Relaxed structures from a DFT study of SiH2I adsorbed on Si-terminated PtSi(011) (axes b < a < c) precovered with 3.8 CH2CHCH2 per nm²

They can include metastable forms and reference structures, such as a clean host or a free molecule. Learned potentials proposed many of the starting structures, and made any amorphous part.

A slab (C18H32IPt48Si49), relaxed in rev-vdW-DF2 with the first 48 atoms held:
148
Lattice="13.2958 0 0 -5.9615 11.8844 0 0 0 25" pbc="T T F"
Si 6.135 1.099 6
Si 12.101 1.52 6
Si 1.321 4.07 6
Si 7.286 4.491 6
Si -3.494 7.041 6
Si 2.472 7.462 6
Si 4.988 10.012 6
Si -2.342 10.433 6
Pt 3.877 0.831 6.859
Pt 8.06 2.352 6.859
Pt -0.938 3.802 6.859
Pt 3.245 5.323 6.859
Pt 7.544 6.773 6.859
Pt -1.569 8.294 6.859
Pt 2.729 9.744 6.859
Pt 6.912 11.265 6.859
Pt 10.164 0.376 7.21
Pt 1.167 1.826 7.21
Pt 5.35 3.347 7.21
Pt 9.648 4.797 7.21
Pt 0.535 6.318 7.21
Pt 4.834 7.768 7.21
Pt -4.279 9.289 7.21
Pt 0.019 10.739 7.21
Si 7.906 0.108 8.069
Si 10.422 2.658 8.069
Si 3.091 3.079 8.069
Si 5.607 5.629 8.069
Si -1.723 6.051 8.069
Si 0.793 8.601 8.069
Si 6.758 9.022 8.069
Si -4.021 11.572 8.069
Si 4.608 0.151 9.099
Si 7.124 2.701 9.099
Si -0.206 3.122 9.099
Si 2.31 5.672 9.099
Si 8.275 6.093 9.099
Si -2.505 8.643 9.099
Si 3.461 9.065 9.099
Si 5.977 11.615 9.099
Pt 0.567 0.984 9.958
Pt 4.866 2.433 9.958
Pt 9.049 3.955 9.958
Pt 0.051 5.405 9.958
Pt 4.234 6.926 9.958
Pt 8.533 8.376 9.958
Pt -0.58 9.897 9.958
Pt 3.719 11.347 9.958
Pt 6.94 0.469 10.266
Pt 11.185 1.958 10.265
Pt 2.118 3.427 10.251
Pt 6.374 4.93 10.25
Pt -2.69 6.412 10.273
Pt 1.543 7.9 10.271
Pt 5.785 9.387 10.286
Pt -3.264 10.871 10.266
Si 4.116 4.619 11.032
Si 2.852 1.289 11.116
Si 8.945 1.635 11.075
Si -1.967 4.268 11.094
Si 6.508 7.246 11.071
Si -0.698 7.585 11.095
Si 1.709 10.206 11.083
Si 7.79 10.56 11.09
Si -0.444 1.181 12.315
Si 5.519 1.591 12.275
Si 8.072 4.147 12.286
Si 0.651 4.592 12.288
Si 3.211 7.134 12.286
Si 9.188 7.578 12.283
Si -1.594 10.122 12.311
Si 4.368 10.516 12.307
Pt 1.532 2.387 13.048
Pt 5.717 3.912 12.971
Pt 0.41 11.296 13.04
Pt 10.507 0.942 13.052
Pt 2.973 4.844 13.083
Pt 10.009 5.37 13.077
Pt 7.252 6.339 13.125
Pt 0.869 6.911 13.071
Pt 5.186 8.293 13.121
Pt -3.931 9.882 13.075
Pt 3.584 0.417 13.227
Pt 7.83 1.859 13.158
Pt -1.282 3.35 13.18
Pt -1.813 7.835 13.184
Pt 2.421 9.304 13.169
Pt 6.67 10.764 13.18
Si 1.29 0.155 14.14
Si 3.827 2.764 14.093
Si 9.748 3.118 14.139
Si -1.014 5.678 14.121
Si 4.976 5.995 14.054
Si 7.476 8.631 14.127
Si 0.142 9.078 14.134
Si 2.657 11.603 14.133
H 4.595 9.863 15.831
H -2.194 10.323 15.828
H 0.836 3.782 15.876
H 8.888 6.46 15.911
C 1.073 0.253 16.043
C 4.078 3.183 16.04
C 9.461 3.272 16.027
C 4.713 5.67 15.999
C 7.698 8.309 16.005
C -0.251 9.317 15.988
C 3.053 11.434 16.002
C 3.761 4.587 16.09
H 2.706 4.861 16.142
H 9.68 0.408 16.204
Si -0.272 4.744 16.154
H 6.365 11.322 16.218
H 7.533 2.206 16.253
H 5.104 2.902 16.304
H 9.877 4.24 16.345
H 6.745 7.822 16.29
H -0.672 8.35 16.31
C -1.204 10.418 16.29
H 1.628 1.134 16.407
H 10.135 2.494 16.437
H 5.718 5.442 16.382
H 4.31 6.617 16.389
C 8.859 7.451 16.381
C 3.721 10.165 16.422
H -4.335 11.241 16.386
H 3.326 2.551 16.535
H 7.734 9.28 16.525
H 0.713 9.448 16.508
C 12.98 0.236 16.589
C 8.086 3.096 16.579
H 2.119 11.599 16.566
H -1.347 4.029 16.892
C -0.948 11.48 17.064
C -3.45 7.811 17.208
H 4.253 0.356 17.251
H -2.625 7.134 17.44
C 3.336 9.4 17.448
C 12.501 1.097 17.491
C 7.525 3.929 17.464
H 0.02 11.62 17.554
H 3.879 8.493 17.72
H -3.429 8.792 17.689
H 8.046 4.823 17.817
H 11.484 1.006 17.879
H -0.183 1.908 17.895
H 6.541 3.732 17.891
I 0.705 6.238 17.928
H 2.473 9.655 18.068

A slab (C18H32IPt48Si49), relaxed in rev-vdW-DF2 with the first 48 atoms held:
148
Lattice="13.2958 0 0 -5.9615 11.8844 0 0 0 25" pbc="T T F"
Si 6.135 1.099 6
Si 12.101 1.52 6
Si 1.321 4.07 6
Si 7.286 4.491 6
Si -3.494 7.041 6
Si 2.472 7.462 6
Si 4.988 10.012 6
Si -2.342 10.433 6
Pt 3.877 0.831 6.859
Pt 8.06 2.352 6.859
Pt -0.938 3.802 6.859
Pt 3.245 5.323 6.859
Pt 7.544 6.773 6.859
Pt -1.569 8.294 6.859
Pt 2.729 9.744 6.859
Pt 6.912 11.265 6.859
Pt 10.164 0.376 7.21
Pt 1.167 1.826 7.21
Pt 5.35 3.347 7.21
Pt 9.648 4.797 7.21
Pt 0.535 6.318 7.21
Pt 4.834 7.768 7.21
Pt -4.279 9.289 7.21
Pt 0.019 10.739 7.21
Si 7.906 0.108 8.069
Si 10.422 2.658 8.069
Si 3.091 3.079 8.069
Si 5.607 5.629 8.069
Si -1.723 6.051 8.069
Si 0.793 8.601 8.069
Si 6.758 9.022 8.069
Si -4.021 11.572 8.069
Si 4.608 0.151 9.099
Si 7.124 2.701 9.099
Si -0.206 3.122 9.099
Si 2.31 5.672 9.099
Si 8.275 6.093 9.099
Si -2.505 8.643 9.099
Si 3.461 9.065 9.099
Si 5.977 11.615 9.099
Pt 0.567 0.984 9.958
Pt 4.866 2.433 9.958
Pt 9.049 3.955 9.958
Pt 0.051 5.405 9.958
Pt 4.234 6.926 9.958
Pt 8.533 8.376 9.958
Pt -0.58 9.897 9.958
Pt 3.719 11.347 9.958
Pt -3.263 10.865 10.245
Pt 6.94 0.467 10.251
Pt 11.18 1.954 10.269
Pt 2.124 3.437 10.255
Pt 6.362 4.935 10.257
Pt -2.688 6.419 10.269
Pt 1.549 7.898 10.268
Pt 5.788 9.384 10.274
Si 2.864 1.281 11.086
Si 8.94 1.635 11.075
Si -1.964 4.271 11.073
Si 4.102 4.632 11.091
Si 6.512 7.243 11.083
Si -0.691 7.585 11.098
Si 1.713 10.202 11.085
Si 7.789 10.555 11.082
Si -0.466 1.159 12.294
Si 5.53 1.615 12.263
Si 8.068 4.158 12.284
Si 0.675 4.594 12.292
Si 3.227 7.119 12.312
Si 9.196 7.574 12.29
Si -1.582 10.102 12.297
Si 4.362 10.515 12.308
Pt 1.519 2.361 12.991
Pt 5.713 3.932 13.001
Pt -3.919 9.891 13.019
Pt 0.405 11.309 13.004
Pt 10.506 0.94 13.073
Pt -1.272 3.346 13.137
Pt 10.033 5.372 13.055
Pt 7.263 6.34 13.149
Pt 0.875 6.905 13.067
Pt 5.211 8.303 13.101
Pt 3.587 0.414 13.198
Pt 7.828 1.872 13.156
Pt 2.966 4.823 13.214
Pt -1.802 7.819 13.194
Pt 2.419 9.296 13.179
Pt 6.668 10.759 13.173
Si 1.286 0.144 14.101
Si 3.837 2.706 14.071
Si 9.765 3.117 14.126
Si -1.006 5.658 14.127
Si 5.003 6.051 14.099
Si 7.495 8.639 14.128
Si 0.135 9.093 14.123
Si 2.644 11.603 14.11
C 3.211 4.687 15.538
H 7.206 3.773 15.744
H 0.171 4.311 15.749
H 2.178 4.878 15.835
C 4.173 5.824 15.802
C 3.697 3.287 15.874
C -0.592 5.094 15.917
C 1.054 0.256 15.998
C 9.379 3.463 15.979
H 8.498 6.292 15.981
H 3.631 6.76 16.011
C 7.987 8.428 15.973
H -4.261 8.778 16
C -0.201 9.441 15.979
H 12.156 0.353 16.147
H 9.68 4.518 16.112
H -1.487 4.572 16.289
H -2.31 9.977 16.284
C -1.299 10.401 16.263
H -4.814 11.093 16.337
H 5.796 0.315 16.42
H 1.919 0.807 16.4
H 2.93 2.708 16.41
H 4.639 3.265 16.441
C 7.952 3.288 16.386
H -0.414 8.466 16.435
H 0.763 9.803 16.372
Si 3.102 11.493 16.417
C -0.222 0.848 16.484
C 7.902 7.042 16.514
C -1.146 11.718 16.462
H 10.049 2.848 16.601
H 4.892 5.634 16.617
H 7.372 9.127 16.564
H 3.964 0.473 16.691
H 0.845 6.573 16.701
H 9.981 0.703 16.843
C -0.123 6.097 16.908
I 4.259 9.411 17.124
C -0.307 1.913 17.287
H 1.882 11.537 17.274
C 7.543 2.614 17.468
H 12.026 2.295 17.631
H 0.583 2.436 17.649
C 7.181 6.669 17.578
H 6.484 2.532 17.723
H 7.181 5.635 17.926
C -0.795 6.44 18.013
H 8.249 2.131 18.147
H 6.586 7.39 18.145
H -1.764 5.993 18.252
H -0.405 7.181 18.713

A slab (C18H32IPt48Si49), relaxed in rev-vdW-DF2 with the first 48 atoms held:
148
Lattice="13.2958 0 0 -5.9615 11.8844 0 0 0 25" pbc="T T F"
Si 6.135 1.099 6
Si 12.101 1.52 6
Si 1.321 4.07 6
Si 7.286 4.491 6
Si -3.494 7.041 6
Si 2.472 7.462 6
Si 4.988 10.012 6
Si -2.342 10.433 6
Pt 3.877 0.831 6.859
Pt 8.06 2.352 6.859
Pt -0.938 3.802 6.859
Pt 3.245 5.323 6.859
Pt 7.544 6.773 6.859
Pt -1.569 8.294 6.859
Pt 2.729 9.744 6.859
Pt 6.912 11.265 6.859
Pt 10.164 0.376 7.21
Pt 1.167 1.826 7.21
Pt 5.35 3.347 7.21
Pt 9.648 4.797 7.21
Pt 0.535 6.318 7.21
Pt 4.834 7.768 7.21
Pt -4.279 9.289 7.21
Pt 0.019 10.739 7.21
Si 7.906 0.108 8.069
Si 10.422 2.658 8.069
Si 3.091 3.079 8.069
Si 5.607 5.629 8.069
Si -1.723 6.051 8.069
Si 0.793 8.601 8.069
Si 6.758 9.022 8.069
Si -4.021 11.572 8.069
Si 4.608 0.151 9.099
Si 7.124 2.701 9.099
Si -0.206 3.122 9.099
Si 2.31 5.672 9.099
Si 8.275 6.093 9.099
Si -2.505 8.643 9.099
Si 3.461 9.065 9.099
Si 5.977 11.615 9.099
Pt 0.567 0.984 9.958
Pt 4.866 2.433 9.958
Pt 9.049 3.955 9.958
Pt 0.051 5.405 9.958
Pt 4.234 6.926 9.958
Pt 8.533 8.376 9.958
Pt -0.58 9.897 9.958
Pt 3.719 11.347 9.958
Pt 6.94 0.467 10.257
Pt 11.184 1.957 10.265
Pt 2.12 3.436 10.254
Pt 6.362 4.933 10.251
Pt -2.688 6.411 10.27
Pt 1.548 7.897 10.269
Pt 5.786 9.388 10.267
Pt -3.264 10.865 10.261
Si 2.858 1.286 11.091
Si 8.943 1.636 11.07
Si -1.96 4.267 11.094
Si 4.102 4.626 11.09
Si 6.516 7.244 11.066
Si -0.692 7.583 11.095
Si 1.707 10.204 11.082
Si 7.789 10.556 11.082
Si -0.463 1.17 12.306
Si 5.52 1.6 12.269
Si 8.067 4.144 12.28
Si 0.674 4.588 12.302
Si 3.22 7.118 12.3
Si 9.195 7.573 12.282
Si -1.59 10.106 12.305
Si 4.355 10.521 12.3
Pt 1.523 2.368 13.006
Pt 5.717 3.918 12.984
Pt 0.404 11.299 13.026
Pt 10.498 0.944 13.051
Pt 7.823 1.855 13.146
Pt 10.016 5.365 13.067
Pt 7.267 6.334 13.126
Pt 0.877 6.902 13.067
Pt 5.209 8.31 13.057
Pt -3.93 9.875 13.059
Pt 3.573 0.408 13.2
Pt -1.277 3.344 13.179
Pt 2.984 4.831 13.218
Pt -1.806 7.823 13.186
Pt 2.416 9.296 13.165
Pt 6.663 10.763 13.165
Si 1.279 0.145 14.12
Si 3.839 2.705 14.081
Si 9.74 3.117 14.13
Si -1.012 5.67 14.121
Si 5.02 6.056 14.06
Si 7.476 8.633 14.119
Si 0.144 9.079 14.134
Si 2.648 11.596 14.127
C 3.306 4.728 15.551
H 2.28 4.95 15.841
C 4.278 5.86 15.801
H 4.545 9.817 15.828
H -2.253 10.251 15.839
C 3.75 3.317 15.88
H 9.027 6.577 15.886
C 1.058 0.223 16.022
C 9.37 3.29 16.003
H 0.634 3.683 15.982
H 3.734 6.788 16.041
C 7.665 8.302 15.998
C -0.253 9.365 15.982
C 3.057 11.441 15.994
H 9.718 0.394 16.171
H 7.406 2.272 16.17
Si -0.391 4.745 16.2
H 6.751 7.726 16.242
C -1.249 10.441 16.237
H 6.331 11.339 16.18
H 9.792 4.253 16.328
H -0.63 8.395 16.347
H -4.379 11.187 16.349
H 1.64 1.076 16.407
H 2.973 2.771 16.439
H 4.705 3.255 16.419
C 8.886 7.54 16.391
C 3.688 10.155 16.423
H 9.999 2.501 16.46
C 7.961 3.168 16.477
H 7.6 9.262 16.538
H 0.708 9.56 16.484
C 12.962 0.237 16.558
H 5.025 5.651 16.583
H 2.141 11.65 16.572
H -1.538 4.141 16.925
C -1.012 11.587 16.886
H 4.162 0.444 17.034
C 7.367 4.067 17.27
C -3.498 7.955 17.277
H -0.029 11.824 17.302
C 12.495 1.108 17.458
H -2.623 7.349 17.523
C 3.289 9.416 17.464
H 6.353 3.918 17.642
H 7.885 4.973 17.597
H 3.803 8.494 17.738
H 11.473 1.04 17.837
H -3.594 8.911 17.798
H -0.173 1.903 17.869
I 0.637 6.232 17.946
H 2.441 9.71 18.089

A slab (C18H32IPt48Si49), relaxed in rev-vdW-DF2 with the first 48 atoms held:
148
Lattice="13.2958 0 0 -5.9615 11.8844 0 0 0 25" pbc="T T F"
Si 6.135 1.099 6
Si 12.101 1.52 6
Si 1.321 4.07 6
Si 7.286 4.491 6
Si -3.494 7.041 6
Si 2.472 7.462 6
Si 4.988 10.012 6
Si -2.342 10.433 6
Pt 3.877 0.831 6.859
Pt 8.06 2.352 6.859
Pt -0.938 3.802 6.859
Pt 3.245 5.323 6.859
Pt 7.544 6.773 6.859
Pt -1.569 8.294 6.859
Pt 2.729 9.744 6.859
Pt 6.912 11.265 6.859
Pt 10.164 0.376 7.21
Pt 1.167 1.826 7.21
Pt 5.35 3.347 7.21
Pt 9.648 4.797 7.21
Pt 0.535 6.318 7.21
Pt 4.834 7.768 7.21
Pt -4.279 9.289 7.21
Pt 0.019 10.739 7.21
Si 7.906 0.108 8.069
Si 10.422 2.658 8.069
Si 3.091 3.079 8.069
Si 5.607 5.629 8.069
Si -1.723 6.051 8.069
Si 0.793 8.601 8.069
Si 6.758 9.022 8.069
Si -4.021 11.572 8.069
Si 4.608 0.151 9.099
Si 7.124 2.701 9.099
Si -0.206 3.122 9.099
Si 2.31 5.672 9.099
Si 8.275 6.093 9.099
Si -2.505 8.643 9.099
Si 3.461 9.065 9.099
Si 5.977 11.615 9.099
Pt 0.567 0.984 9.958
Pt 4.866 2.433 9.958
Pt 9.049 3.955 9.958
Pt 0.051 5.405 9.958
Pt 4.234 6.926 9.958
Pt 8.533 8.376 9.958
Pt -0.58 9.897 9.958
Pt 3.719 11.347 9.958
Pt -3.257 10.879 10.244
Pt 6.932 0.469 10.268
Pt 11.186 1.963 10.265
Pt 2.117 3.44 10.283
Pt 6.363 4.933 10.261
Pt -2.675 6.393 10.27
Pt 1.551 7.907 10.27
Pt 5.791 9.376 10.26
Si 2.841 1.299 11.078
Si 8.93 1.657 11.067
Si 4.122 4.615 11.077
Si 6.519 7.236 11.11
Si -0.701 7.589 11.088
Si 1.699 10.215 11.084
Si 7.776 10.576 11.056
Si -1.919 4.234 11.184
Si -0.483 1.23 12.294
Si 5.507 1.625 12.291
Si 8.006 4.177 12.278
Si 0.693 4.572 12.307
Si 3.233 7.132 12.293
Si 9.168 7.521 12.267
Si -1.551 10.093 12.283
Si 4.346 10.561 12.283
Pt -3.922 9.85 12.918
Pt 10.488 1.024 13.009
Pt 5.684 3.945 13.044
Pt 10.015 5.327 12.984
Pt 0.891 6.894 13.043
Pt 3.576 0.392 13.139
Pt 7.793 1.878 13.143
Pt 1.501 2.354 13.086
Pt 5.194 8.353 13.055
Pt 6.635 10.817 13.125
Pt 0.402 11.302 13.091
Pt 3.002 4.832 13.164
Pt 7.23 6.361 13.218
Pt -1.842 7.805 13.197
Pt 2.431 9.322 13.165
Pt -1.217 3.437 13.552
Si 1.326 0.001 14.101
Si 3.803 2.696 14.121
Si 9.699 3.171 14.136
Si 4.941 6.109 14.125
Si 7.476 8.711 14.079
Si 0.18 9.05 14.092
Si 2.684 11.641 14.111
Si -0.974 5.754 14.197
C -1.695 7.82 15.516
Si -0.315 2.679 15.633
H -0.507 1.2 15.739
H 7.192 4.366 15.716
H -2.741 8.025 15.765
C -0.731 8.959 15.771
H 5.699 0.939 15.941
H 1.122 2.982 15.912
C 9.088 3.273 15.947
C -1.222 6.441 15.941
H -1.256 9.922 15.879
H 3.773 10.368 15.876
C 3.266 11.35 15.923
C 4.181 2.54 15.995
C 4.651 6.293 16.014
C 7.76 9 16.05
H 8.585 2.307 16.129
C -4.542 11.327 16.063
H 9.993 0.225 16.16
H 4.892 3.364 16.184
H 2.542 5.683 16.23
C 7.655 10.425 16.217
H -3.542 10.891 16.178
C 8.149 4.389 16.251
H 5.287 7.13 16.348
H 8.732 8.562 16.31
H 6.655 10.854 16.335
H -2.023 5.866 16.431
C 4.784 1.255 16.455
H 3.252 2.768 16.547
H 5.069 5.37 16.455
C 3.244 6.494 16.462
H 6.931 8.438 16.501
H 1.319 0.393 16.601
H 9.972 3.322 16.602
H -0.336 6.444 16.594
H -0.08 8.799 16.647
H 1.356 10.636 16.765
C 2.169 11.353 16.931
C 8.391 5.383 17.114
C 2.801 7.578 17.106
H 7.644 6.155 17.308
H 1.762 7.664 17.427
H 3.465 8.41 17.357
C 4.307 0.51 17.459
H 9.325 5.442 17.678
H -1.152 11.48 17.778
C 8.071 0.284 17.989
H 3.412 0.802 18.016
I -1.061 3.3 18.023
H 8.864 1.007 18.197
H 7.232 0.256 18.685

A slab (C18H32IPt48Si49), relaxed in rev-vdW-DF2 with the first 48 atoms held:
148
Lattice="13.2958 0 0 -5.9615 11.8844 0 0 0 25" pbc="T T F"
Si 6.135 1.099 6
Si 12.101 1.52 6
Si 1.321 4.07 6
Si 7.286 4.491 6
Si -3.494 7.041 6
Si 2.472 7.462 6
Si 4.988 10.012 6
Si -2.342 10.433 6
Pt 3.877 0.831 6.859
Pt 8.06 2.352 6.859
Pt -0.938 3.802 6.859
Pt 3.245 5.323 6.859
Pt 7.544 6.773 6.859
Pt -1.569 8.294 6.859
Pt 2.729 9.744 6.859
Pt 6.912 11.265 6.859
Pt 10.164 0.376 7.21
Pt 1.167 1.826 7.21
Pt 5.35 3.347 7.21
Pt 9.648 4.797 7.21
Pt 0.535 6.318 7.21
Pt 4.834 7.768 7.21
Pt -4.279 9.289 7.21
Pt 0.019 10.739 7.21
Si 7.906 0.108 8.069
Si 10.422 2.658 8.069
Si 3.091 3.079 8.069
Si 5.607 5.629 8.069
Si -1.723 6.051 8.069
Si 0.793 8.601 8.069
Si 6.758 9.022 8.069
Si -4.021 11.572 8.069
Si 4.608 0.151 9.099
Si 7.124 2.701 9.099
Si -0.206 3.122 9.099
Si 2.31 5.672 9.099
Si 8.275 6.093 9.099
Si -2.505 8.643 9.099
Si 3.461 9.065 9.099
Si 5.977 11.615 9.099
Pt 0.567 0.984 9.958
Pt 4.866 2.433 9.958
Pt 9.049 3.955 9.958
Pt 0.051 5.405 9.958
Pt 4.234 6.926 9.958
Pt 8.533 8.376 9.958
Pt -0.58 9.897 9.958
Pt 3.719 11.347 9.958
Pt 6.94 0.468 10.266
Pt 11.186 1.958 10.264
Pt 2.118 3.429 10.252
Pt 6.374 4.93 10.25
Pt -2.691 6.411 10.273
Pt 1.544 7.9 10.272
Pt 5.785 9.384 10.289
Pt -3.263 10.872 10.266
Si 4.116 4.62 11.034
Si 2.851 1.291 11.113
Si 8.945 1.636 11.071
Si -1.969 4.269 11.095
Si 6.508 7.243 11.079
Si -0.697 7.584 11.093
Si 1.709 10.206 11.083
Si 7.79 10.559 11.085
Si -0.445 1.183 12.312
Si 5.516 1.59 12.274
Si 8.071 4.148 12.287
Si 0.651 4.594 12.289
Si 3.215 7.134 12.289
Si 9.19 7.577 12.286
Si -1.593 10.123 12.309
Si 4.368 10.511 12.306
Pt 10.506 0.94 13.046
Pt 1.529 2.389 13.046
Pt 5.717 3.911 12.971
Pt 0.41 11.296 13.041
Pt 2.973 4.845 13.086
Pt 10.009 5.368 13.082
Pt 7.258 6.34 13.136
Pt 0.869 6.912 13.077
Pt 5.189 8.288 13.136
Pt -3.93 9.887 13.069
Pt 3.58 0.417 13.226
Pt 7.83 1.856 13.15
Pt -1.284 3.35 13.181
Pt -1.812 7.835 13.18
Pt 2.421 9.302 13.168
Pt 6.668 10.764 13.171
Si 1.285 0.158 14.138
Si 3.823 2.761 14.09
Si 9.744 3.112 14.138
Si -1.016 5.678 14.12
Si 4.978 5.988 14.064
Si 7.483 8.632 14.126
Si 0.145 9.081 14.138
Si 2.66 11.599 14.13
H -1.909 10.774 15.747
H 4.581 9.827 15.819
H 0.809 3.779 15.898
C 1.045 0.257 16.037
C 4.074 3.164 16.04
C 9.441 3.227 16.025
C 4.737 5.639 16.012
C 7.742 8.383 16.014
C -0.269 9.319 15.991
C 3.062 11.422 15.996
H 7.527 2.115 16.146
C 3.77 4.569 16.103
H 9.703 0.385 16.198
Si -0.292 4.753 16.162
H 2.718 4.856 16.159
H 6.297 11.421 16.159
H 5.099 2.874 16.299
H 7.159 7.495 16.308
H -0.88 8.439 16.255
H -3.513 9.157 16.336
C -0.997 10.577 16.325
H 1.627 1.114 16.414
H 10.148 2.47 16.421
H 9.816 4.204 16.364
H 5.743 5.389 16.378
H 4.358 6.588 16.419
C 3.714 10.143 16.411
H -4.404 11.226 16.393
H 3.318 2.532 16.529
C -4.138 8.267 16.465
H 0.678 9.235 16.549
H 7.256 9.264 16.472
C 12.945 0.291 16.564
C 8.071 2.972 16.563
H 2.131 11.599 16.561
H -1.381 4.059 16.901
C -3.591 7.164 16.986
H 9.116 6.253 17.116
H -2.548 7.135 17.308
C -0.626 11.463 17.257
C 3.321 9.382 17.439
H 4.741 0.472 17.457
C 12.495 1.144 17.489
C 7.499 3.691 17.536
H 3.852 8.467 17.707
H 11.471 1.089 17.865
H -0.156 1.912 17.924
H 6.518 3.433 17.938
I 0.694 6.261 17.918
H 0.268 11.319 17.869
H 8.006 4.543 17.997
H 2.464 9.649 18.062
